Relaxed crystal structures

NaTcO3 (Pnma), relaxed in r2SCAN:
{"group": "Pnma", "cell": {"a": 5.392, "b": 7.59, "c": 5.359}, "sites": [["Na", "4c", 0.0208, 0.25, 0.4965], ["Tc", "4a", 0, 0, 0], ["O", "4c", 0.493, 0.25, 0.5519], ["O", "8d", 0.2183, 0.5265, 0.7176]]}

NaTcO3 (Pn-3), relaxed in r2SCAN:
{"group": "Pn-3", "origin": 2, "cell": {"a": 9.084}, "sites": [["Na", "8e", 0.4057, 0.4057, 0.4057], ["Na", "4b", 0, 0, 0], ["Tc", "12g", 0.3861, 0.75, 0.25], ["O", "12f", 0.5813, 0.25, 0.25], ["O", "24h", 0.6006, 0.2511, 0.5411]]}
